Relaxed structures from a DFT study of P on Se's site in free-standing monolayer PdSe2 (pentagonal)

They can include metastable forms and reference structures, such as a clean host or a free molecule. Learned potentials proposed many of the starting structures, and made any amorphous part.

A slab (PPd24Se47, charge +2, net moment 1 μB), relaxed in r2SCAN+rVV10:
72
Lattice="16.9274 11.692 0 -16.9274 11.692 0 0 0 18" pbc="T T F"
Se -14.069 10.14 8.096
Se 2.852 4.33 8.235
Se 14.012 10.129 8.193
Se -12.423 13.095 8.219
Se 4.451 18.905 8.236
Se -1.285 1.43 8.278
Se -2.859 4.352 8.277
Se 4.433 7.241 8.333
Se 10.053 7.241 8.345
Se -1.241 7.265 8.302
Se -8.463 10.162 8.326
Se 2.808 10.158 8.347
Se 8.433 10.161 8.324
Se 4.423 13.076 8.34
Se 10.039 13.101 8.293
Se -8.473 16.003 8.342
Se 2.811 15.994 8.303
Se 8.45 16.013 8.327
Se -1.24 18.893 8.287
Se -6.856 7.25 8.354
Se -2.845 10.179 8.381
Se -6.849 13.093 8.379
Se -1.222 13.082 8.373
Se -2.844 15.998 8.376
Pd -14.724 12.384 8.846
Pd -0.598 3.652 8.932
Pd -0.628 21.211 8.873
Pd 2.202 6.534 9.042
Pd -11.892 9.461 8.98
P -16.808 11.615 8.96
Pd 13.456 12.365 8.973
Pd 2.214 18.247 8.991
Pd 5.042 3.625 9.051
Pd 7.842 6.545 9.103
Pd -9.082 6.551 9.085
Pd -3.447 6.558 9.095
Pd -6.26 9.471 9.133
Pd -0.619 9.474 9.11
Pd 5.026 9.468 9.103
Pd 10.66 9.477 9.07
Pd -9.075 12.39 9.092
Pd 2.203 12.389 9.101
Pd 7.84 12.398 9.091
Pd -6.26 15.323 9.134
Pd -0.61 15.319 9.106
Pd 5.03 15.314 9.07
Pd 10.668 15.32 9.075
Pd -3.449 18.238 9.093
Pd -3.44 12.399 9.154
Se 1.609 20.512 9.644
Se 1.611 2.911 9.687
Se -4.029 2.915 9.79
Se -0.024 5.844 9.784
Se 5.626 5.843 9.849
Se -9.704 8.783 9.827
Se 1.6 8.752 9.839
Se -11.311 11.685 9.78
Se 11.259 11.715 9.801
Se 1.615 14.626 9.846
Se 0.015 17.565 9.818
Se 5.615 17.55 9.811
Se -4.04 20.483 9.808
Se -5.66 5.851 9.864
Se -4.041 8.776 9.889
Se 7.247 8.781 9.869
Se -5.661 11.702 9.9
Se -0.008 11.7 9.893
Se 5.628 11.696 9.857
Se -9.684 14.621 9.863
Se -4.045 14.631 9.904
Se 7.244 14.632 9.857
Se -5.664 17.563 9.873

A slab (PPd24Se47, charge +1), relaxed in r2SCAN+rVV10:
72
Lattice="16.9274 11.692 0 -16.9274 11.692 0 0 0 18" pbc="T T F"
Se -14.07 10.144 8.112
Se 2.852 4.333 8.237
Se 14.014 10.124 8.201
Se -12.426 13.095 8.222
Se 4.452 18.904 8.235
Se -1.282 1.427 8.297
Se -2.85 4.347 8.262
Se -6.863 7.244 8.317
Se 4.426 7.245 8.324
Se 10.055 7.236 8.335
Se -1.242 7.266 8.289
Se -8.461 10.17 8.31
Se -2.836 10.174 8.341
Se 2.81 10.162 8.326
Se 8.435 10.155 8.318
Se -6.854 13.086 8.345
Se 4.421 13.079 8.319
Se 10.035 13.097 8.276
Se -8.47 16.006 8.328
Se 2.813 15.997 8.298
Se 8.448 16.012 8.32
Se -1.243 18.897 8.295
Se -1.225 13.087 8.355
Se -2.845 15.994 8.352
Pd -0.596 3.652 8.938
Pd -14.723 12.386 8.866
Pd -0.627 21.21 8.886
Pd 5.042 3.626 9.048
Pd 2.2 6.539 9.039
Pd -11.892 9.46 8.982
P -16.804 11.612 8.986
Pd 13.455 12.362 8.973
Pd 2.217 18.247 8.995
Pd -9.081 6.55 9.071
Pd 7.842 6.544 9.091
Pd -3.449 6.556 9.067
Pd -6.257 9.469 9.094
Pd -0.617 9.474 9.089
Pd 5.025 9.471 9.094
Pd 10.658 9.473 9.068
Pd -9.074 12.393 9.084
Pd -3.441 12.395 9.119
Pd 2.205 12.391 9.09
Pd 7.838 12.392 9.073
Pd -6.259 15.316 9.108
Pd -0.613 15.319 9.095
Pd 5.027 15.315 9.07
Pd 10.668 15.32 9.055
Pd -3.448 18.234 9.089
Se 1.612 2.917 9.699
Se 1.607 20.509 9.656
Se -4.032 2.917 9.776
Se -0.025 5.849 9.775
Se 5.627 5.848 9.842
Se -5.662 5.854 9.839
Se -9.699 8.781 9.807
Se 1.6 8.763 9.837
Se -11.306 11.686 9.784
Se 11.255 11.714 9.791
Se -9.681 14.624 9.848
Se 1.607 14.628 9.841
Se 7.238 14.622 9.841
Se 0.018 17.559 9.812
Se 5.622 17.552 9.816
Se -4.046 20.475 9.813
Se -4.042 8.776 9.856
Se 7.24 8.776 9.857
Se -5.657 11.696 9.874
Se -0.005 11.697 9.866
Se 5.627 11.703 9.852
Se -4.049 14.622 9.888
Se -5.661 17.549 9.863

A slab (PPd24Se47, net moment 1 μB), relaxed in r2SCAN+rVV10:
72
Lattice="16.9274 11.692 0 -16.9274 11.692 0 0 0 18" pbc="T T F"
Se -1.264 1.411 8.144
Se -14.089 10.155 8.143
Se -2.859 4.342 8.233
Se 14.06 10.164 8.204
Se -12.451 13.104 8.232
Se 4.427 18.922 8.248
Se 2.83 4.322 8.261
Se -6.869 7.245 8.31
Se 4.421 7.24 8.323
Se 10.057 7.241 8.323
Se -1.233 7.255 8.281
Se -8.469 10.168 8.309
Se -2.837 10.17 8.319
Se 2.807 10.161 8.324
Se 8.446 10.164 8.32
Se -6.86 13.09 8.326
Se -1.223 13.086 8.335
Se 4.416 13.083 8.316
Se 10.049 13.089 8.294
Se -8.472 16.011 8.324
Se -2.835 16 8.331
Se 2.808 16.003 8.296
Se 8.446 16.012 8.307
Se -1.241 18.905 8.272
Pd -0.626 3.629 8.937
Pd -14.743 12.383 8.88
Pd -0.629 21.208 8.921
Pd 2.197 6.536 9.05
Pd -3.447 6.554 9.044
Pd -11.899 9.47 8.991
Pd 13.479 12.387 8.984
Pd 10.665 15.317 9.048
Pd 2.202 18.25 9.006
Pd 5.035 3.629 9.054
Pd 7.843 6.548 9.084
Pd -9.087 6.551 9.062
Pd -6.26 9.471 9.079
Pd -0.621 9.47 9.072
Pd 5.023 9.47 9.084
Pd 10.668 9.476 9.063
Pd -9.077 12.394 9.072
Pd -3.44 12.393 9.092
Pd 2.203 12.391 9.083
Pd 7.841 12.395 9.074
Pd -6.258 15.319 9.089
Pd -0.612 15.316 9.083
Pd 5.023 15.317 9.063
Pd -3.446 18.235 9.061
P -16.865 11.656 9.236
Se 1.565 2.891 9.699
Se 1.591 20.51 9.675
Se -4.03 2.929 9.764
Se -0.026 5.828 9.769
Se -5.655 5.85 9.818
Se 5.628 5.852 9.844
Se -9.703 8.78 9.81
Se -4.044 8.775 9.835
Se 1.59 8.759 9.829
Se 7.238 8.778 9.844
Se -11.309 11.695 9.777
Se -5.655 11.698 9.847
Se -0.01 11.694 9.848
Se 5.628 11.701 9.84
Se 11.284 11.708 9.802
Se -9.686 14.622 9.838
Se 1.604 14.627 9.834
Se 7.237 14.626 9.83
Se -5.657 17.551 9.845
Se -0.001 17.559 9.802
Se 5.617 17.555 9.803
Se -4.028 20.482 9.78
Se -4.046 14.621 9.857

A slab (PPd24Se47, charge +1), relaxed in HSE06:
72
Lattice="17.0428 11.6918 0 -17.0428 11.6918 0 0 0 17" pbc="T T F"
Se -14.17 10.148 7.628
Se 14.118 10.118 7.714
Se 4.464 18.903 7.745
Se -2.851 4.337 7.802
Se 2.881 4.335 7.76
Se -6.922 7.243 7.829
Se 4.446 7.243 7.84
Se 10.113 7.229 7.846
Se -1.263 7.262 7.82
Se 8.497 10.15 7.826
Se -8.51 10.169 7.824
Se 2.838 10.163 7.842
Se -12.534 13.092 7.757
Se 4.436 13.078 7.832
Se 10.091 13.097 7.781
Se -8.518 16.004 7.849
Se 2.834 15.997 7.816
Se 8.515 16.009 7.826
Se -1.263 18.893 7.821
Se -1.295 1.421 7.929
Se -2.847 10.17 7.87
Se -6.91 13.083 7.867
Se -1.248 13.084 7.882
Se -2.858 15.988 7.876
Pd -14.829 12.39 8.362
Pd -0.635 21.204 8.378
Pd 5.079 3.63 8.545
Pd -0.593 3.657 8.472
Pd 2.218 6.545 8.541
Pd -11.978 9.462 8.47
P -16.908 11.603 8.458
Pd 13.538 12.356 8.477
Pd 10.736 15.319 8.546
Pd 2.227 18.248 8.491
Pd 7.895 6.545 8.586
Pd -9.147 6.55 8.554
Pd -3.475 6.553 8.574
Pd -6.303 9.469 8.59
Pd -0.622 9.475 8.593
Pd 5.057 9.473 8.587
Pd 10.724 9.469 8.552
Pd -9.137 12.393 8.578
Pd -3.467 12.394 8.627
Pd 2.218 12.393 8.586
Pd 7.888 12.393 8.555
Pd -6.304 15.316 8.61
Pd -0.622 15.318 8.598
Pd 5.056 15.317 8.557
Pd -3.475 18.23 8.588
Se 1.599 20.514 9.128
Se 1.626 2.926 9.188
Se -4.08 2.914 9.262
Se -5.699 5.857 9.31
Se -0.011 5.861 9.264
Se 5.674 5.853 9.318
Se -9.78 8.784 9.27
Se -4.085 8.776 9.336
Se 1.605 8.772 9.313
Se 7.278 8.78 9.326
Se -11.369 11.684 9.26
Se 0.004 11.701 9.346
Se 5.674 11.708 9.319
Se 11.33 11.714 9.251
Se -9.757 14.627 9.323
Se 1.606 14.632 9.319
Se 7.275 14.625 9.3
Se -5.693 17.554 9.339
Se 0.025 17.559 9.294
Se 5.669 17.556 9.278
Se -4.091 20.474 9.282
Se -5.69 11.697 9.353
Se -4.089 14.624 9.372

A slab (PPd24Se47, net moment 1 μB), relaxed in HSE06:
72
Lattice="17.0428 11.6918 0 -17.0428 11.6918 0 0 0 17" pbc="T T F"
Se -1.277 1.407 7.677
Se -14.184 10.153 7.664
Se 14.169 10.162 7.715
Se -12.552 13.102 7.75
Se -2.865 4.336 7.754
Se 2.856 4.32 7.778
Se -6.927 7.243 7.822
Se 4.442 7.239 7.841
Se 10.114 7.236 7.839
Se -1.252 7.251 7.801
Se -8.517 10.166 7.82
Se -2.848 10.167 7.844
Se 2.836 10.159 7.843
Se 8.51 10.16 7.835
Se -6.915 13.088 7.848
Se 4.434 13.079 7.834
Se 10.106 13.086 7.803
Se -8.52 16.009 7.845
Se -2.848 15.995 7.85
Se 2.833 15.999 7.814
Se 8.513 16.01 7.818
Se -1.262 18.9 7.787
Se 4.442 18.922 7.761
Se -1.245 13.081 7.857
Pd -0.628 3.627 8.438
Pd -14.84 12.385 8.373
Pd -0.632 21.199 8.411
Pd 5.068 3.629 8.546
Pd 2.213 6.537 8.543
Pd -9.15 6.551 8.548
Pd -3.471 6.552 8.54
Pd -11.984 9.472 8.483
Pd 10.739 9.474 8.549
Pd 13.572 12.386 8.473
Pd 10.737 15.316 8.537
Pd 2.214 18.249 8.5
Pd 7.895 6.548 8.582
Pd -6.304 9.47 8.573
Pd -0.626 9.469 8.571
Pd 5.056 9.471 8.582
Pd -9.14 12.393 8.563
Pd -3.466 12.393 8.595
Pd 2.216 12.391 8.58
Pd 7.894 12.395 8.565
Pd -6.303 15.319 8.591
Pd -0.62 15.315 8.579
Pd 5.055 15.317 8.553
Pd -3.471 18.235 8.554
P -16.968 11.65 8.709
Se -4.072 2.929 9.234
Se 1.569 2.895 9.174
Se -0.014 5.833 9.242
Se -11.374 11.698 9.247
Se -4.067 20.486 9.245
Se 1.589 20.509 9.153
Se -5.686 5.852 9.285
Se 5.674 5.854 9.317
Se -9.781 8.784 9.273
Se -4.085 8.775 9.31
Se 1.592 8.763 9.302
Se 7.277 8.781 9.318
Se -5.687 11.699 9.324
Se -0.001 11.696 9.325
Se 5.676 11.706 9.313
Se 11.369 11.71 9.262
Se -9.766 14.623 9.309
Se -4.085 14.625 9.336
Se 1.603 14.63 9.308
Se 7.275 14.63 9.295
Se -5.686 17.556 9.321
Se 0.004 17.56 9.274
Se 5.664 17.558 9.268

A slab (PPd24Se47, charge -1), relaxed in r2SCAN+rVV10:
72
Lattice="16.9274 11.692 0 -16.9274 11.692 0 0 0 18" pbc="T T F"
Se -1.205 1.356 8.216
Se -2.851 4.327 8.214
Se -14.125 10.147 8.152
Se 14.126 10.208 8.239
Se -12.486 13.118 8.207
Se 4.402 18.934 8.238
Se 2.802 4.31 8.283
Se -6.873 7.247 8.283
Se -1.216 7.244 8.277
Se 4.417 7.234 8.324
Se 10.064 7.241 8.319
Se -8.472 10.167 8.282
Se -2.833 10.17 8.3
Se 2.804 10.159 8.322
Se 8.455 10.168 8.317
Se -6.86 13.098 8.301
Se -1.222 13.089 8.327
Se 4.412 13.083 8.312
Se 10.059 13.08 8.298
Se -8.471 16.015 8.318
Se -2.824 16.013 8.337
Se 2.803 16.004 8.289
Se 8.445 16.012 8.282
Se -1.241 18.924 8.292
Pd -14.78 12.356 8.895
Pd -0.64 3.615 8.974
Pd 5.026 3.629 9.043
Pd -3.438 6.549 9.011
Pd -9.09 6.552 9.033
Pd -11.908 9.48 8.966
Pd -9.081 12.394 9.036
Pd 13.494 12.402 9.021
Pd 5.021 15.319 9.048
Pd 10.665 15.315 9.028
Pd 2.192 18.247 9.016
Pd -0.597 21.229 8.986
Pd 2.197 6.534 9.063
Pd 7.845 6.549 9.078
Pd -6.261 9.472 9.05
Pd -0.622 9.467 9.061
Pd 5.021 9.468 9.074
Pd 10.677 9.476 9.058
Pd -3.44 12.392 9.073
Pd 2.202 12.39 9.08
Pd 7.844 12.397 9.066
Pd -6.257 15.322 9.08
Pd -0.609 15.315 9.089
Pd -3.444 18.241 9.068
P -16.89 11.681 9.607
Se 1.537 2.859 9.718
Se -11.32 11.707 9.729
Se 1.611 20.507 9.72
Se -4.028 2.947 9.762
Se -5.646 5.848 9.78
Se -0.024 5.825 9.785
Se 5.629 5.851 9.844
Se -9.708 8.782 9.782
Se -4.046 8.769 9.805
Se 1.585 8.759 9.827
Se 7.237 8.777 9.831
Se -5.658 11.698 9.818
Se -0.013 11.692 9.838
Se 5.63 11.699 9.829
Se 11.292 11.702 9.811
Se -9.697 14.614 9.814
Se -4.047 14.619 9.844
Se 1.609 14.626 9.832
Se 7.238 14.631 9.811
Se -5.659 17.552 9.848
Se -0.011 17.559 9.813
Se 5.614 17.561 9.774
Se -4.013 20.495 9.77

A slab (PPd24Se47, charge -1), relaxed in HSE06:
72
Lattice="17.0428 11.6918 0 -17.0428 11.6918 0 0 0 17" pbc="T T F"
Se -2.86 4.321 7.747
Se -14.218 10.137 7.69
Se -12.585 13.117 7.71
Se -1.21 1.349 7.757
Se 2.818 4.299 7.812
Se -6.927 7.244 7.783
Se -1.235 7.239 7.803
Se 4.436 7.232 7.838
Se 10.118 7.235 7.818
Se -8.519 10.164 7.775
Se -2.842 10.165 7.82
Se 2.83 10.155 7.838
Se 8.516 10.164 7.82
Se 14.245 10.214 7.76
Se -6.914 13.097 7.806
Se -1.242 13.084 7.842
Se 4.428 13.08 7.824
Se 10.114 13.078 7.798
Se -8.52 16.014 7.823
Se -2.833 16.011 7.843
Se 2.827 16.002 7.807
Se 8.511 16.008 7.779
Se -1.26 18.922 7.804
Se 4.413 18.935 7.757
Pd -14.876 12.353 8.401
Pd -0.644 3.609 8.486
Pd 5.055 3.626 8.527
Pd -3.464 6.547 8.512
Pd -9.152 6.553 8.505
Pd -11.99 9.482 8.459
Pd -6.306 9.472 8.529
Pd 10.747 9.476 8.528
Pd -9.142 12.393 8.509
Pd 7.895 12.397 8.547
Pd 13.59 12.406 8.515
Pd 5.053 15.318 8.532
Pd 10.734 15.314 8.513
Pd -3.468 18.242 8.547
Pd 2.202 18.247 8.521
Pd -0.592 21.224 8.495
Pd 2.212 6.532 8.558
Pd 7.896 6.549 8.563
Pd -0.627 9.466 8.56
Pd 5.053 9.467 8.567
Pd -3.465 12.392 8.564
Pd 2.213 12.389 8.572
Pd -6.302 15.324 8.565
Pd -0.616 15.315 8.578
P -16.988 11.677 9.122
Se -4.078 2.949 9.24
Se 1.535 2.855 9.21
Se -5.682 5.85 9.242
Se -9.778 8.785 9.233
Se -11.383 11.715 9.187
Se 5.665 17.563 9.233
Se -4.053 20.502 9.223
Se 1.615 20.503 9.219
Se -0.01 5.829 9.264
Se 5.677 5.851 9.307
Se -4.09 8.772 9.275
Se 1.586 8.762 9.299
Se 7.276 8.78 9.295
Se -5.69 11.7 9.279
Se -0.005 11.695 9.31
Se 5.678 11.703 9.294
Se 11.373 11.702 9.261
Se -9.775 14.613 9.267
Se -4.085 14.624 9.305
Se 1.606 14.628 9.302
Se 7.276 14.636 9.265
Se -5.689 17.558 9.306
Se -0.011 17.56 9.284

A slab (PPd24Se47, charge -2, net moment 1 μB), relaxed in r2SCAN+rVV10:
72
Lattice="16.9274 11.692 0 -16.9274 11.692 0 0 0 18" pbc="T T F"
Se -14.15 10.152 8.112
Se -1.182 1.359 8.161
Se -2.832 4.327 8.163
Se -6.861 7.242 8.193
Se -8.462 10.179 8.214
Se 14.142 10.206 8.168
Se -12.498 13.131 8.153
Se 10.051 13.07 8.238
Se 8.454 16.013 8.247
Se -1.226 18.927 8.238
Se 4.387 18.933 8.199
Se 2.784 4.327 8.289
Se -1.194 7.249 8.267
Se 10.059 7.235 8.29
Se -2.809 10.169 8.277
Se 8.446 10.165 8.329
Se -6.847 13.103 8.252
Se -1.201 13.086 8.326
Se 4.4 13.079 8.343
Se -8.467 16.024 8.313
Se -2.808 16.004 8.296
Se 2.776 16.007 8.297
Se 4.407 7.245 8.362
Se 2.786 10.167 8.382
Pd -0.633 3.613 8.948
Pd -11.923 9.487 8.904
Pd -14.787 12.361 8.863
Pd 13.511 12.402 8.945
Pd -0.59 21.234 8.948
Pd 5.016 3.632 9.016
Pd -3.425 6.545 8.962
Pd -9.085 6.559 8.957
Pd -6.254 9.469 8.98
Pd 10.682 9.474 9.01
Pd -9.08 12.397 8.971
Pd -3.427 12.39 9.043
Pd -6.249 15.323 9.049
Pd 5.007 15.326 9.036
Pd 10.676 15.307 8.968
Pd -3.428 18.238 9.005
Pd 2.182 18.258 9.004
Pd 2.184 6.542 9.096
Pd 7.842 6.549 9.081
Pd -0.615 9.469 9.082
Pd 5.012 9.475 9.123
Pd 2.186 12.401 9.127
Pd 7.839 12.398 9.055
Pd -0.605 15.32 9.084
P -16.894 11.687 9.575
Se -4.01 2.939 9.701
Se 1.535 2.852 9.716
Se -5.645 5.849 9.698
Se -9.716 8.79 9.687
Se -11.324 11.716 9.661
Se 11.306 11.706 9.735
Se 5.619 17.579 9.73
Se -3.994 20.495 9.7
Se 1.613 20.519 9.707
Se -0.038 5.818 9.79
Se -4.038 8.759 9.759
Se 7.237 8.774 9.839
Se -5.655 11.695 9.76
Se -9.708 14.603 9.766
Se -4.03 14.616 9.808
Se 7.23 14.64 9.765
Se -5.64 17.562 9.805
Se -0.023 17.573 9.789
Se 5.625 5.843 9.853
Se 1.576 8.758 9.888
Se -0.028 11.695 9.871
Se 5.632 11.716 9.863
Se 1.603 14.642 9.871

A slab (PPd24Se47, charge +1), relaxed in rev-vdW-DF2:
72
Lattice="17.0348 11.7633 0 -17.0348 11.7633 0 0 0 18" pbc="T T F"
Se -14.162 10.21 8.1
Se -2.866 4.378 8.245
Se 2.871 4.363 8.219
Se 14.103 10.187 8.179
Se -12.513 13.178 8.206
Se 4.473 19.023 8.22
Se -1.291 1.438 8.268
Se -6.911 7.292 8.301
Se -1.257 7.316 8.274
Se 4.448 7.295 8.307
Se 10.112 7.283 8.318
Se -8.513 10.236 8.293
Se -2.855 10.24 8.331
Se 2.829 10.228 8.311
Se 8.488 10.221 8.298
Se -6.901 13.169 8.333
Se -1.241 13.17 8.344
Se 4.443 13.163 8.302
Se 10.092 13.182 8.253
Se -8.522 16.107 8.313
Se -2.863 16.094 8.338
Se 2.831 16.099 8.281
Se 8.503 16.114 8.3
Se -1.257 19.015 8.276
Pd -0.602 3.672 8.932
Pd -14.817 12.465 8.868
Pd -0.637 21.336 8.88
Pd 5.07 3.648 9.042
Pd 2.21 6.579 9.031
Pd -11.972 9.518 8.978
P -16.913 11.683 8.998
Pd 13.542 12.438 8.961
Pd 10.734 15.413 9.045
Pd 2.227 18.359 8.991
Pd -9.142 6.59 9.063
Pd -3.474 6.596 9.064
Pd 7.889 6.585 9.085
Pd -6.3 9.527 9.092
Pd -0.625 9.533 9.088
Pd 5.054 9.53 9.09
Pd 10.723 9.532 9.055
Pd -9.134 12.468 9.077
Pd -3.466 12.471 9.123
Pd 2.217 12.468 9.085
Pd 7.885 12.469 9.064
Pd -6.301 15.41 9.107
Pd -0.62 15.413 9.09
Pd 5.056 15.409 9.062
Pd -3.473 18.346 9.084
Se 1.617 2.935 9.706
Se 1.608 20.63 9.665
Se -4.063 2.93 9.777
Se -5.698 5.885 9.844
Se -0.025 5.881 9.779
Se 5.664 5.881 9.846
Se -9.768 8.832 9.809
Se 1.604 8.813 9.842
Se -11.376 11.754 9.789
Se 11.329 11.783 9.787
Se 1.612 14.715 9.847
Se 7.279 14.709 9.843
Se 0.017 17.663 9.817
Se 5.659 17.656 9.82
Se -4.079 20.598 9.815
Se -4.076 8.825 9.866
Se 7.281 8.828 9.861
Se -5.694 11.763 9.886
Se -0.003 11.766 9.875
Se 5.664 11.772 9.857
Se -9.75 14.709 9.852
Se -4.08 14.709 9.9
Se -5.696 17.655 9.87

A slab (PPd24Se47, net moment 1 μB), relaxed in rev-vdW-DF2:
72
Lattice="17.0348 11.7633 0 -17.0348 11.7633 0 0 0 18" pbc="T T F"
Se -14.184 10.219 8.135
Se -1.261 1.41 8.15
Se -2.869 4.368 8.217
Se 2.849 4.354 8.24
Se 14.156 10.229 8.187
Se -12.539 13.187 8.207
Se 4.447 19.042 8.227
Se -6.917 7.294 8.285
Se -1.246 7.303 8.261
Se 4.446 7.291 8.305
Se 10.114 7.286 8.303
Se -8.519 10.234 8.282
Se -2.854 10.236 8.305
Se 2.828 10.228 8.307
Se 8.497 10.228 8.297
Se -6.905 13.175 8.31
Se -1.239 13.168 8.319
Se 4.438 13.166 8.297
Se 10.104 13.173 8.263
Se -8.523 16.112 8.308
Se -2.853 16.1 8.313
Se 2.825 16.105 8.277
Se 8.502 16.114 8.28
Se -1.254 19.026 8.252
Pd -0.627 3.648 8.933
Pd -14.835 12.458 8.885
Pd -0.632 21.335 8.927
Pd 5.063 3.65 9.041
Pd -9.145 6.591 9.045
Pd -3.469 6.592 9.034
Pd 2.211 6.578 9.038
Pd -11.977 9.528 8.982
Pd 10.732 9.533 9.045
Pd 13.566 12.461 8.973
Pd 10.732 15.41 9.033
Pd 2.214 18.361 9.001
Pd 7.891 6.588 9.078
Pd -6.301 9.528 9.069
Pd -0.626 9.528 9.066
Pd 5.053 9.529 9.08
Pd -9.136 12.469 9.058
Pd -3.465 12.469 9.091
Pd 2.214 12.468 9.076
Pd 7.889 12.472 9.061
Pd -6.3 15.413 9.087
Pd -0.62 15.41 9.075
Pd 5.052 15.411 9.05
Pd -3.47 18.348 9.053
P -16.967 11.721 9.277
Se 1.575 2.909 9.707
Se 1.599 20.628 9.695
Se -4.061 2.942 9.763
Se -5.689 5.881 9.815
Se -0.023 5.863 9.77
Se 5.664 5.883 9.846
Se -9.768 8.831 9.804
Se -4.076 8.822 9.838
Se 1.595 8.81 9.832
Se 7.28 8.828 9.848
Se -11.378 11.765 9.773
Se 5.666 11.771 9.845
Se 11.355 11.777 9.79
Se -9.756 14.705 9.837
Se 1.607 14.714 9.838
Se 7.278 14.714 9.826
Se -0.003 17.663 9.804
Se 5.656 17.659 9.8
Se -4.062 20.604 9.78
Se -5.691 11.764 9.854
Se -0.008 11.762 9.853
Se -4.077 14.709 9.865
Se -5.69 17.657 9.85

A slab (PPd24Se47, charge -1), relaxed in rev-vdW-DF2:
72
Lattice="17.0348 11.7633 0 -17.0348 11.7633 0 0 0 18" pbc="T T F"
Se -14.215 10.208 8.143
Se -1.21 1.365 8.205
Se -2.863 4.354 8.208
Se 14.221 10.273 8.223
Se -12.572 13.202 8.183
Se 4.421 19.053 8.223
Se 2.819 4.339 8.271
Se -6.919 7.295 8.263
Se -1.228 7.291 8.269
Se 4.441 7.284 8.313
Se 10.12 7.286 8.303
Se -8.521 10.234 8.259
Se -2.847 10.235 8.292
Se 2.824 10.225 8.312
Se 8.505 10.232 8.302
Se -6.906 13.183 8.289
Se -1.236 13.172 8.316
Se 4.433 13.166 8.299
Se 10.114 13.164 8.277
Se -8.522 16.118 8.306
Se -2.84 16.114 8.32
Se 2.819 16.106 8.278
Se 8.501 16.112 8.26
Se -1.255 19.047 8.277
Pd -14.871 12.43 8.89
Pd -0.642 3.634 8.976
Pd 5.055 3.65 9.033
Pd -9.148 6.592 9.02
Pd -3.462 6.587 9.012
Pd -11.984 9.538 8.961
Pd -6.302 9.53 9.043
Pd 10.74 9.533 9.047
Pd -9.139 12.47 9.027
Pd 13.579 12.477 9.013
Pd 5.05 15.412 9.041
Pd 10.73 15.407 9.021
Pd 2.203 18.359 9.017
Pd -0.601 21.356 8.99
Pd 2.211 6.574 9.061
Pd 7.892 6.589 9.079
Pd -0.626 9.525 9.064
Pd 5.05 9.526 9.078
Pd -3.463 12.467 9.074
Pd 2.213 12.466 9.08
Pd 7.89 12.473 9.061
Pd -6.298 15.417 9.08
Pd -0.616 15.41 9.086
Pd -3.469 18.353 9.061
P -16.99 11.749 9.614
Se 1.544 2.866 9.729
Se -11.39 11.777 9.728
Se 1.616 20.628 9.736
Se -4.062 2.958 9.77
Se -5.681 5.879 9.783
Se -0.019 5.855 9.795
Se -9.772 8.833 9.78
Se -4.078 8.817 9.814
Se 1.59 8.808 9.839
Se 7.277 8.827 9.843
Se -5.692 11.764 9.826
Se -0.011 11.76 9.85
Se 5.668 11.769 9.84
Se 11.365 11.77 9.808
Se -9.767 14.697 9.817
Se 1.611 14.713 9.842
Se 7.278 14.719 9.811
Se -0.013 17.665 9.819
Se 5.654 17.664 9.776
Se -4.046 20.617 9.772
Se 5.665 5.88 9.852
Se -4.076 14.706 9.852
Se -5.692 17.658 9.857
